Computed properties of CrCo3Te4 (P-43m)

CrCo3Te4 was modelled from CrCu3Te4 (P-43m; itself a constructed crystal) by replacing Cu by Co.

How was it computed?
We optimised the atoms and lattice with plane-wave PBEsol in VASP, keeping the symmetry. For comparison we relaxed it with the machine-learned potential MACE-MPA-0 and r2SCAN (GPAW).

Computing times, on virtual CPUs of a shared Intel Xeon server
Method | k-points | One run
PBEsol (VASP) | 7×7×7 | not given
r2SCAN (GPAW) | 7×7×7 | 4.3 min on 8 CPUs
MGGAC (VASP) | 7×7×7 | not given
MACE-MPA-0 | n/a | under 1 s on 1 CPU
PBEsol+DMFT (w2dynamics) | 8×8×8 | not given
One run is the wall time to compute the 8-atom cell from scratch, at fixed geometry with those k-points, plus any analysis of its bands, orbitals and charges, which differs between methods. DMFT's k-points and times are for primitive cells, which can have fewer atoms, and one run covers its bands and all the iterations of its loop.

The density of states is a broadened average over interpolated bands, and can be 20% or more from the value at the Fermi level itself. The spins were started parallel, and another order may lie lower.

What does the calculation predict?
Property | Method and value
Formation energy (eV/atom) | PBEsol gives 0.018, MACE-MPA-0 gives −0.014
Spin moment per atom (μB) | PBEsol gives 0.14, r2SCAN gives 1.12
Volume per atom (Å³) | PBEsol gives 21.06, MACE-MPA-0 gives 22.07
Bulk modulus (GPa) | MACE-MPA-0 gives 34
Density of states at E_F (states/eV per atom) | PBEsol gives 0.93, r2SCAN gives 0.72

It has no band gap in PBEsol, and the states at the Fermi level are mainly Co d and Cr d. Local-orbital PBEsol in the program SIESTA disagrees on the formation energy, giving 0.243 eV/atom. The hybrid HSE06 in the program VASP has no result, as it failed a test of convergence. Dynamical mean-field theory (PBEsol+DMFT in w2dynamics; U = 7.3 eV and J = 0.88 eV on Co d; U = 4.5 eV and J = 0.7 eV on Cr d; a static U of 2 eV on Te p) describes the paramagnet at 600 K. Such results depend on U and J, and some true Mott insulators stay metals. The paramagnet is a metal whose quasiparticles are damped, so its mass enhancement is rough. It has a mass enhancement of 2.1 and unscreened d moments of up to 1.4 μB.

What is known of its stability?
At 0 K, MACE-MPA-0 finds no imaginary vibration in a supercell of 64 atoms.

Where are the atoms?
The crystal is cubic (P-43m). Its primitive cell in extended XYZ format, in Å:
8
Lattice="5.523 0 0 0 5.523 0 0 0 5.523" pbc="T T T"
Cr 2.762 2.762 2.762
Co 0 2.762 2.762
Co 2.762 0 2.762
Co 2.762 2.762 0
Te 1.303 1.303 1.303
Te 1.303 4.22 4.22
Te 4.22 4.22 1.303
Te 4.22 1.303 4.22